Relaxed structures from a DFT study of the reaction Ge2H6(g) → GeH3* + GeH3* (dissociative adsorption; the two halves go to facing atoms of two dimer rows) at whichever two nearby dimer atoms give the lowest path (bare Si and bare Si) on clean Si(001)-2×1

They can include metastable forms and reference structures, such as a clean host or a free molecule. Learned potentials proposed many of the starting structures, and made any amorphous part.

A slab (Ge2H38Si112), relaxed in r2SCAN+rVV10 with the first 64 atoms held:
152
Lattice="15.3748 0 0 0 15.3748 0 0 0 27.5" pbc="T T F"
H 1.922 0.789 6
H 5.766 0.789 6
H 9.609 0.789 6
H 13.453 0.789 6
H 1.922 3.055 6
H 5.766 3.055 6
H 9.609 3.055 6
H 13.453 3.055 6
H 1.922 4.633 6
H 5.766 4.633 6
H 9.609 4.633 6
H 13.453 4.633 6
H 1.922 6.899 6
H 5.766 6.899 6
H 9.609 6.899 6
H 13.453 6.899 6
H 1.922 8.476 6
H 5.766 8.476 6
H 9.609 8.476 6
H 13.453 8.476 6
H 1.922 10.742 6
H 5.766 10.742 6
H 9.609 10.742 6
H 13.453 10.742 6
H 1.922 12.32 6
H 5.766 12.32 6
H 9.609 12.32 6
H 13.453 12.32 6
H 1.922 14.586 6
H 5.766 14.586 6
H 9.609 14.586 6
H 13.453 14.586 6
Si 1.922 1.922 6.968
Si 5.766 1.922 6.968
Si 9.609 1.922 6.968
Si 13.453 1.922 6.968
Si 1.922 5.766 6.968
Si 5.766 5.766 6.968
Si 9.609 5.766 6.968
Si 13.453 5.766 6.968
Si 1.922 9.609 6.968
Si 5.766 9.609 6.968
Si 9.609 9.609 6.968
Si 13.453 9.609 6.968
Si 1.922 13.453 6.968
Si 5.766 13.453 6.968
Si 9.609 13.453 6.968
Si 13.453 13.453 6.968
Si 0 1.922 8.327
Si 3.844 1.922 8.327
Si 7.687 1.922 8.327
Si 11.531 1.922 8.327
Si 0 5.766 8.327
Si 3.844 5.766 8.327
Si 7.687 5.766 8.327
Si 11.531 5.766 8.327
Si 0 9.609 8.327
Si 3.844 9.609 8.327
Si 7.687 9.609 8.327
Si 11.531 9.609 8.327
Si 0 13.453 8.327
Si 3.844 13.453 8.327
Si 7.687 13.453 8.327
Si 11.531 13.453 8.327
Si 3.869 0.001 9.689
Si 7.631 0.001 9.686
Si 3.902 3.843 9.68
Si 7.659 3.843 9.683
Si 11.573 3.845 9.689
Si 15.354 3.844 9.687
Si 3.867 7.686 9.687
Si 7.634 7.686 9.682
Si 11.564 7.69 9.674
Si 15.319 7.689 9.679
Si 3.901 11.533 9.677
Si 7.672 11.533 9.686
Si 11.588 11.531 9.687
Si 15.351 11.531 9.69
Si 11.55 15.371 9.681
Si 15.318 15.372 9.679
Si 1.896 -0.001 10.939
Si 1.949 3.843 10.943
Si 1.896 7.688 10.941
Si 9.603 7.69 10.924
Si 1.949 11.53 10.941
Si 9.59 15.369 10.945
Si 9.614 3.849 10.956
Si 9.635 11.531 10.955
Si 5.782 3.838 11.142
Si 13.467 3.846 11.136
Si 5.747 7.68 11.143
Si 13.436 7.697 11.134
Si 5.786 11.541 11.129
Si 13.43 15.363 11.131
Si 5.747 0.008 11.154
Si 13.472 11.527 11.152
Si 1.923 1.919 12.268
Si 9.549 1.918 12.267
Si 1.922 5.767 12.27
Si 9.58 5.782 12.258
Si 1.92 9.609 12.27
Si 9.64 9.599 12.252
Si 1.921 13.453 12.267
Si 9.606 13.453 12.289
Si 13.473 1.913 12.527
Si 13.463 5.772 12.536
Si 5.748 9.618 12.524
Si 5.782 1.927 12.571
Si 5.771 5.757 12.553
Si 13.441 9.605 12.566
Si 5.764 13.452 12.552
Si 13.45 13.454 12.559
Si 7.789 9.572 13.733
Si 0.109 1.807 13.804
Si 7.81 1.91 13.835
Si 11.438 1.902 13.762
Si 3.74 2.03 13.803
Si 3.741 5.655 13.801
Si 7.809 5.724 13.791
Si 11.421 5.823 13.759
Si 0.106 5.878 13.805
Si 0.103 9.5 13.805
Si 3.737 9.721 13.803
Si 11.395 9.657 13.801
Si 3.735 13.347 13.805
Si 11.427 13.337 13.831
Si 0.108 13.559 13.805
Si 7.782 13.566 13.823
Si 2.852 0.004 14.539
Si 0.981 3.843 14.535
Si 10.433 3.857 14.53
Si 2.864 7.686 14.535
Si 0.992 11.528 14.539
Si 8.709 11.557 14.541
Si 10.45 15.322 14.551
Si 8.39 7.675 14.992
Si 10.794 7.718 15.011
Si 8.245 0.032 15.249
Si 8.236 3.837 15.175
Si 10.923 11.499 15.243
Si 3.204 3.844 15.257
Si 0.64 7.689 15.263
Si 3.217 11.533 15.266
Si 0.627 15.37 15.269
H 5.894 7.649 17.008
Ge 11.658 7.595 17.219
H 13.177 7.748 17.185
Ge 7.409 7.799 17.151
H 11.313 6.23 17.811
H 7.701 9.161 17.776
H 7.927 6.702 18.074
H 11.061 8.683 18.105

A slab (Ge2H38Si112), relaxed in r2SCAN+rVV10 with the first 64 atoms held:
152
Lattice="15.3748 0 0 0 15.3748 0 0 0 27.5" pbc="T T F"
H 1.922 0.789 6
H 5.766 0.789 6
H 9.609 0.789 6
H 13.453 0.789 6
H 1.922 3.055 6
H 5.766 3.055 6
H 9.609 3.055 6
H 13.453 3.055 6
H 1.922 4.633 6
H 5.766 4.633 6
H 9.609 4.633 6
H 13.453 4.633 6
H 1.922 6.899 6
H 5.766 6.899 6
H 9.609 6.899 6
H 13.453 6.899 6
H 1.922 8.476 6
H 5.766 8.476 6
H 9.609 8.476 6
H 13.453 8.476 6
H 1.922 10.742 6
H 5.766 10.742 6
H 9.609 10.742 6
H 13.453 10.742 6
H 1.922 12.32 6
H 5.766 12.32 6
H 9.609 12.32 6
H 13.453 12.32 6
H 1.922 14.586 6
H 5.766 14.586 6
H 9.609 14.586 6
H 13.453 14.586 6
Si 1.922 1.922 6.968
Si 5.766 1.922 6.968
Si 9.609 1.922 6.968
Si 13.453 1.922 6.968
Si 1.922 5.766 6.968
Si 5.766 5.766 6.968
Si 9.609 5.766 6.968
Si 13.453 5.766 6.968
Si 1.922 9.609 6.968
Si 5.766 9.609 6.968
Si 9.609 9.609 6.968
Si 13.453 9.609 6.968
Si 1.922 13.453 6.968
Si 5.766 13.453 6.968
Si 9.609 13.453 6.968
Si 13.453 13.453 6.968
Si 0 1.922 8.327
Si 3.844 1.922 8.327
Si 7.687 1.922 8.327
Si 11.531 1.922 8.327
Si 0 5.766 8.327
Si 3.844 5.766 8.327
Si 7.687 5.766 8.327
Si 11.531 5.766 8.327
Si 0 9.609 8.327
Si 3.844 9.609 8.327
Si 7.687 9.609 8.327
Si 11.531 9.609 8.327
Si 0 13.453 8.327
Si 3.844 13.453 8.327
Si 7.687 13.453 8.327
Si 11.531 13.453 8.327
Si 3.86 0 9.687
Si 7.623 0 9.681
Si 11.546 0 9.687
Si 15.311 0 9.682
Si 3.904 3.842 9.679
Si 7.674 3.842 9.685
Si 11.591 3.844 9.688
Si 15.354 3.843 9.687
Si 3.859 7.687 9.685
Si 7.629 7.687 9.678
Si 11.559 7.687 9.679
Si 15.312 7.687 9.682
Si 3.903 11.532 9.679
Si 7.673 11.533 9.684
Si 11.59 11.531 9.687
Si 15.354 11.531 9.687
Si 1.89 0 10.942
Si 9.575 0 10.942
Si 1.951 3.843 10.94
Si 1.891 7.687 10.943
Si 9.59 7.687 10.924
Si 1.95 11.531 10.94
Si 9.636 3.845 10.953
Si 9.635 11.531 10.952
Si 5.739 0 11.144
Si 13.425 0 11.144
Si 5.792 3.837 11.131
Si 13.479 3.846 11.148
Si 5.742 7.687 11.132
Si 13.431 7.687 11.145
Si 5.791 11.538 11.131
Si 13.478 11.529 11.148
Si 1.925 1.923 12.268
Si 9.608 1.918 12.276
Si 1.923 5.764 12.269
Si 9.647 5.777 12.255
Si 1.922 9.61 12.269
Si 9.645 9.599 12.251
Si 1.924 13.452 12.268
Si 9.607 13.456 12.277
Si 5.756 5.76 12.53
Si 5.754 9.615 12.53
Si 5.77 1.923 12.553
Si 13.456 1.919 12.555
Si 13.447 5.766 12.559
Si 13.447 9.608 12.559
Si 5.769 13.451 12.552
Si 13.456 13.455 12.554
Si 7.8 5.804 13.744
Si 7.8 9.57 13.742
Si 0.112 1.814 13.807
Si 7.793 1.805 13.817
Si 3.741 2.032 13.802
Si 11.428 2.018 13.809
Si 3.741 5.654 13.802
Si 11.409 5.719 13.798
Si 0.107 5.871 13.804
Si 0.106 9.502 13.805
Si 3.74 9.722 13.802
Si 11.406 9.658 13.794
Si 3.741 13.343 13.802
Si 11.427 13.359 13.81
Si 0.111 13.558 13.807
Si 7.792 13.568 13.817
Si 2.867 0 14.538
Si 0.997 3.844 14.54
Si 8.721 3.814 14.537
Si 2.866 7.688 14.533
Si 0.996 11.528 14.54
Si 8.719 11.56 14.539
Si 10.526 0.002 14.552
Si 8.465 7.688 15.001
Si 10.87 7.69 14.991
Si 10.932 3.862 15.223
Si 10.932 11.513 15.221
Si 0.645 -0.001 15.26
Si 8.299 -0.001 15.283
Si 3.224 3.843 15.267
Si 0.645 7.686 15.257
Si 3.223 11.532 15.268
H 5.906 7.624 16.932
Ge 7.421 7.695 17.132
Ge 11.674 7.721 17.227
H 13.189 7.913 17.218
H 11.342 6.408 17.929
H 7.753 8.975 17.892
H 7.863 6.489 17.956
H 11.032 8.868 18.001

A slab (Ge2H38Si112), relaxed in r2SCAN+rVV10 with the first 64 atoms held:
152
Lattice="15.3748 0 0 0 15.3748 0 0 0 27.5" pbc="T T F"
H 1.922 0.789 6
H 5.766 0.789 6
H 9.609 0.789 6
H 13.453 0.789 6
H 1.922 3.055 6
H 5.766 3.055 6
H 9.609 3.055 6
H 13.453 3.055 6
H 1.922 4.633 6
H 5.766 4.633 6
H 9.609 4.633 6
H 13.453 4.633 6
H 1.922 6.899 6
H 5.766 6.899 6
H 9.609 6.899 6
H 13.453 6.899 6
H 1.922 8.476 6
H 5.766 8.476 6
H 9.609 8.476 6
H 13.453 8.476 6
H 1.922 10.742 6
H 5.766 10.742 6
H 9.609 10.742 6
H 13.453 10.742 6
H 1.922 12.32 6
H 5.766 12.32 6
H 9.609 12.32 6
H 13.453 12.32 6
H 1.922 14.586 6
H 5.766 14.586 6
H 9.609 14.586 6
H 13.453 14.586 6
Si 1.922 1.922 6.968
Si 5.766 1.922 6.968
Si 9.609 1.922 6.968
Si 13.453 1.922 6.968
Si 1.922 5.766 6.968
Si 5.766 5.766 6.968
Si 9.609 5.766 6.968
Si 13.453 5.766 6.968
Si 1.922 9.609 6.968
Si 5.766 9.609 6.968
Si 9.609 9.609 6.968
Si 13.453 9.609 6.968
Si 1.922 13.453 6.968
Si 5.766 13.453 6.968
Si 9.609 13.453 6.968
Si 13.453 13.453 6.968
Si 0 1.922 8.327
Si 3.844 1.922 8.327
Si 7.687 1.922 8.327
Si 11.531 1.922 8.327
Si 0 5.766 8.327
Si 3.844 5.766 8.327
Si 7.687 5.766 8.327
Si 11.531 5.766 8.327
Si 0 9.609 8.327
Si 3.844 9.609 8.327
Si 7.687 9.609 8.327
Si 11.531 9.609 8.327
Si 0 13.453 8.327
Si 3.844 13.453 8.327
Si 7.687 13.453 8.327
Si 11.531 13.453 8.327
Si 3.862 0 9.688
Si 7.624 0 9.683
Si 11.545 0 9.685
Si 15.311 0 9.681
Si 3.905 3.842 9.68
Si 7.672 3.842 9.686
Si 11.589 3.844 9.686
Si 15.355 3.844 9.686
Si 3.859 7.687 9.685
Si 7.628 7.688 9.678
Si 11.558 7.687 9.678
Si 15.312 7.687 9.682
Si 3.905 11.533 9.68
Si 7.672 11.533 9.686
Si 11.589 11.531 9.687
Si 15.355 11.531 9.686
Si 1.891 0 10.941
Si 9.576 0 10.943
Si 1.951 3.844 10.94
Si 1.891 7.687 10.943
Si 9.589 7.687 10.924
Si 1.952 11.531 10.94
Si 9.634 3.844 10.952
Si 9.634 11.53 10.953
Si 5.74 0 11.147
Si 13.425 0 11.14
Si 5.791 3.834 11.135
Si 13.478 3.848 11.144
Si 5.742 7.687 11.134
Si 13.43 7.687 11.144
Si 5.791 11.54 11.135
Si 13.478 11.527 11.144
Si 1.923 1.923 12.267
Si 9.611 1.918 12.276
Si 1.922 5.764 12.269
Si 9.644 5.776 12.252
Si 1.923 9.611 12.269
Si 9.645 9.598 12.254
Si 1.924 13.452 12.268
Si 9.611 13.457 12.277
Si 13.456 1.921 12.547
Si 5.755 5.759 12.532
Si 5.754 9.615 12.533
Si 13.456 13.453 12.547
Si 5.77 1.921 12.56
Si 13.445 5.767 12.555
Si 13.446 9.608 12.556
Si 5.77 13.453 12.559
Si 7.8 5.803 13.745
Si 7.8 9.57 13.746
Si 0.107 1.815 13.802
Si 7.799 1.804 13.82
Si 3.737 2.029 13.806
Si 11.433 2.022 13.807
Si 3.739 5.655 13.803
Si 11.407 5.718 13.794
Si 0.103 5.871 13.802
Si 0.104 9.502 13.802
Si 3.738 9.722 13.804
Si 11.408 9.657 13.795
Si 3.738 13.347 13.806
Si 11.433 13.354 13.807
Si 0.107 13.557 13.802
Si 7.799 13.571 13.82
Si 2.845 0.001 14.537
Si 0.991 3.845 14.538
Si 8.726 3.814 14.538
Si 2.862 7.688 14.534
Si 0.991 11.529 14.539
Si 8.724 11.56 14.537
Si 10.55 0 14.553
Si 8.468 7.686 15.002
Si 10.872 7.686 14.989
Si 10.938 3.864 15.224
Si 10.936 11.512 15.223
Si 0.621 -0.001 15.261
Si 8.323 0 15.282
Si 3.216 3.843 15.266
Si 0.639 7.687 15.254
Si 3.217 11.533 15.267
H 5.914 7.736 16.929
Ge 7.428 7.679 17.134
H 13.195 7.554 17.223
Ge 11.672 7.672 17.227
H 7.769 6.404 17.9
H 11.275 8.961 17.939
H 11.084 6.489 17.989
H 7.856 8.891 17.955

A slab (Ge2H38Si112), relaxed in r2SCAN+rVV10 with the first 64 atoms held:
152
Lattice="15.3748 0 0 0 15.3748 0 0 0 27.5" pbc="T T F"
H 1.922 0.789 6
H 5.766 0.789 6
H 9.609 0.789 6
H 13.453 0.789 6
H 1.922 3.055 6
H 5.766 3.055 6
H 9.609 3.055 6
H 13.453 3.055 6
H 1.922 4.633 6
H 5.766 4.633 6
H 9.609 4.633 6
H 13.453 4.633 6
H 1.922 6.899 6
H 5.766 6.899 6
H 9.609 6.899 6
H 13.453 6.899 6
H 1.922 8.476 6
H 5.766 8.476 6
H 9.609 8.476 6
H 13.453 8.476 6
H 1.922 10.742 6
H 5.766 10.742 6
H 9.609 10.742 6
H 13.453 10.742 6
H 1.922 12.32 6
H 5.766 12.32 6
H 9.609 12.32 6
H 13.453 12.32 6
H 1.922 14.586 6
H 5.766 14.586 6
H 9.609 14.586 6
H 13.453 14.586 6
Si 1.922 1.922 6.968
Si 5.766 1.922 6.968
Si 9.609 1.922 6.968
Si 13.453 1.922 6.968
Si 1.922 5.766 6.968
Si 5.766 5.766 6.968
Si 9.609 5.766 6.968
Si 13.453 5.766 6.968
Si 1.922 9.609 6.968
Si 5.766 9.609 6.968
Si 9.609 9.609 6.968
Si 13.453 9.609 6.968
Si 1.922 13.453 6.968
Si 5.766 13.453 6.968
Si 9.609 13.453 6.968
Si 13.453 13.453 6.968
Si 0 1.922 8.327
Si 3.844 1.922 8.327
Si 7.687 1.922 8.327
Si 11.531 1.922 8.327
Si 0 5.766 8.327
Si 3.844 5.766 8.327
Si 7.687 5.766 8.327
Si 11.531 5.766 8.327
Si 0 9.609 8.327
Si 3.844 9.609 8.327
Si 7.687 9.609 8.327
Si 11.531 9.609 8.327
Si 0 13.453 8.327
Si 3.844 13.453 8.327
Si 7.687 13.453 8.327
Si 11.531 13.453 8.327
Si 3.862 0 9.688
Si 7.624 0 9.683
Si 11.545 0 9.685
Si 15.311 0 9.681
Si 3.905 3.842 9.68
Si 7.672 3.842 9.686
Si 11.589 3.844 9.686
Si 15.355 3.844 9.686
Si 3.859 7.687 9.685
Si 7.628 7.687 9.678
Si 11.558 7.687 9.678
Si 15.312 7.687 9.682
Si 3.904 11.533 9.68
Si 7.672 11.533 9.686
Si 11.589 11.531 9.686
Si 15.355 11.531 9.686
Si 1.89 0 10.94
Si 9.576 0 10.943
Si 1.951 3.844 10.939
Si 1.891 7.687 10.943
Si 9.589 7.687 10.924
Si 1.952 11.531 10.94
Si 9.634 3.844 10.952
Si 9.634 11.53 10.952
Si 5.74 0 11.148
Si 13.425 0 11.139
Si 5.791 3.834 11.136
Si 13.478 3.848 11.144
Si 5.742 7.687 11.134
Si 13.43 7.687 11.144
Si 5.791 11.54 11.136
Si 13.478 11.527 11.144
Si 1.923 1.923 12.266
Si 9.611 1.918 12.276
Si 1.922 5.764 12.27
Si 9.645 5.776 12.253
Si 1.922 9.61 12.269
Si 9.645 9.599 12.253
Si 1.923 13.452 12.267
Si 9.611 13.456 12.277
Si 13.456 1.922 12.546
Si 5.755 5.759 12.533
Si 5.754 9.615 12.533
Si 13.456 13.452 12.546
Si 5.77 1.92 12.561
Si 13.446 5.767 12.555
Si 13.446 9.608 12.556
Si 5.77 13.454 12.561
Si 7.8 5.803 13.746
Si 7.8 9.571 13.745
Si 0.107 1.815 13.8
Si 7.801 1.802 13.821
Si 3.735 2.028 13.806
Si 11.434 2.023 13.805
Si 3.738 5.655 13.804
Si 11.408 5.718 13.794
Si 0.103 5.872 13.802
Si 0.104 9.502 13.802
Si 3.738 9.722 13.804
Si 11.408 9.657 13.794
Si 3.736 13.348 13.807
Si 11.434 13.352 13.805
Si 0.107 13.558 13.801
Si 7.799 13.571 13.821
Si 2.841 0.001 14.537
Si 0.99 3.845 14.538
Si 8.726 3.813 14.538
Si 2.862 7.688 14.535
Si 0.99 11.529 14.538
Si 8.725 11.56 14.538
Si 10.554 0 14.551
Si 8.468 7.687 15.001
Si 10.872 7.687 14.989
Si 10.939 3.864 15.224
Si 10.938 11.511 15.223
Si 0.617 -0.001 15.261
Si 8.329 -0.001 15.282
Si 3.215 3.843 15.266
Si 0.64 7.687 15.255
Si 3.216 11.533 15.267
H 5.915 7.688 16.938
Ge 7.431 7.687 17.136
Ge 11.674 7.688 17.226
H 13.201 7.678 17.218
H 7.819 6.443 17.928
H 7.821 8.932 17.927
H 11.173 6.452 17.966
H 11.188 8.933 17.961

A slab (Ge2H38Si112), relaxed in r2SCAN+rVV10 with the first 64 atoms held:
152
Lattice="15.3748 0 0 0 15.3748 0 0 0 27.5" pbc="T T F"
H 1.922 0.789 6
H 5.766 0.789 6
H 9.609 0.789 6
H 13.453 0.789 6
H 1.922 3.055 6
H 5.766 3.055 6
H 9.609 3.055 6
H 13.453 3.055 6
H 1.922 4.633 6
H 5.766 4.633 6
H 9.609 4.633 6
H 13.453 4.633 6
H 1.922 6.899 6
H 5.766 6.899 6
H 9.609 6.899 6
H 13.453 6.899 6
H 1.922 8.476 6
H 5.766 8.476 6
H 9.609 8.476 6
H 13.453 8.476 6
H 1.922 10.742 6
H 5.766 10.742 6
H 9.609 10.742 6
H 13.453 10.742 6
H 1.922 12.32 6
H 5.766 12.32 6
H 9.609 12.32 6
H 13.453 12.32 6
H 1.922 14.586 6
H 5.766 14.586 6
H 9.609 14.586 6
H 13.453 14.586 6
Si 1.922 1.922 6.968
Si 5.766 1.922 6.968
Si 9.609 1.922 6.968
Si 13.453 1.922 6.968
Si 1.922 5.766 6.968
Si 5.766 5.766 6.968
Si 9.609 5.766 6.968
Si 13.453 5.766 6.968
Si 1.922 9.609 6.968
Si 5.766 9.609 6.968
Si 9.609 9.609 6.968
Si 13.453 9.609 6.968
Si 1.922 13.453 6.968
Si 5.766 13.453 6.968
Si 9.609 13.453 6.968
Si 13.453 13.453 6.968
Si 0 1.922 8.327
Si 3.844 1.922 8.327
Si 7.687 1.922 8.327
Si 11.531 1.922 8.327
Si 0 5.766 8.327
Si 3.844 5.766 8.327
Si 7.687 5.766 8.327
Si 11.531 5.766 8.327
Si 0 9.609 8.327
Si 3.844 9.609 8.327
Si 7.687 9.609 8.327
Si 11.531 9.609 8.327
Si 0 13.453 8.327
Si 3.844 13.453 8.327
Si 7.687 13.453 8.327
Si 11.531 13.453 8.327
Si 3.861 0 9.687
Si 7.623 0 9.682
Si 11.546 0 9.687
Si 15.311 0 9.683
Si 3.905 3.842 9.68
Si 7.674 3.842 9.686
Si 11.59 3.844 9.687
Si 15.354 3.843 9.687
Si 3.859 7.687 9.685
Si 7.629 7.687 9.677
Si 11.559 7.687 9.679
Si 15.312 7.687 9.682
Si 3.903 11.532 9.68
Si 7.672 11.533 9.684
Si 11.59 11.531 9.687
Si 15.354 11.531 9.687
Si 1.89 0 10.943
Si 9.576 0 10.943
Si 1.951 3.843 10.94
Si 1.891 7.687 10.942
Si 9.589 7.686 10.924
Si 1.95 11.53 10.94
Si 9.636 3.846 10.954
Si 9.634 11.533 10.95
Si 5.739 0 11.144
Si 13.425 0 11.143
Si 5.792 3.837 11.133
Si 13.478 3.846 11.147
Si 5.742 7.687 11.133
Si 13.431 7.687 11.145
Si 5.791 11.538 11.133
Si 13.478 11.529 11.147
Si 9.642 9.6 12.246
Si 1.925 1.923 12.268
Si 9.608 1.918 12.276
Si 1.924 5.764 12.268
Si 9.647 5.777 12.257
Si 1.921 9.609 12.27
Si 1.925 13.451 12.268
Si 9.609 13.457 12.278
Si 5.756 5.761 12.532
Si 5.754 9.613 12.531
Si 5.77 1.922 12.554
Si 13.455 1.92 12.554
Si 13.448 5.766 12.558
Si 13.447 9.608 12.557
Si 5.77 13.452 12.553
Si 13.455 13.454 12.553
Si 7.801 5.806 13.748
Si 7.801 9.569 13.742
Si 0.111 1.816 13.805
Si 7.794 1.804 13.817
Si 3.741 2.031 13.803
Si 11.427 2.018 13.809
Si 3.74 5.655 13.802
Si 11.411 5.719 13.799
Si 0.107 5.871 13.802
Si 0.104 9.5 13.806
Si 3.738 9.72 13.803
Si 11.404 9.658 13.785
Si 3.741 13.343 13.804
Si 11.429 13.357 13.812
Si 0.111 13.555 13.804
Si 7.793 13.57 13.818
Si 2.865 0 14.539
Si 0.997 3.845 14.539
Si 8.72 3.814 14.537
Si 2.861 7.687 14.536
Si 0.995 11.526 14.541
Si 8.718 11.56 14.537
Si 10.529 0 14.553
Si 8.472 7.689 15.004
Si 10.878 7.694 14.988
Si 10.931 3.863 15.223
Si 10.931 11.507 15.219
Si 8.302 0 15.287
Si 3.223 3.843 15.266
Si 0.639 7.684 15.26
Si 3.222 11.531 15.268
Si 0.641 15.373 15.254
H 5.927 7.567 16.948
Ge 7.438 7.704 17.14
Ge 11.743 7.785 17.204
H 13.064 8.549 17.189
H 11.989 6.38 17.744
H 7.721 9.015 17.867
H 7.932 6.537 17.99
H 10.771 8.505 18.135
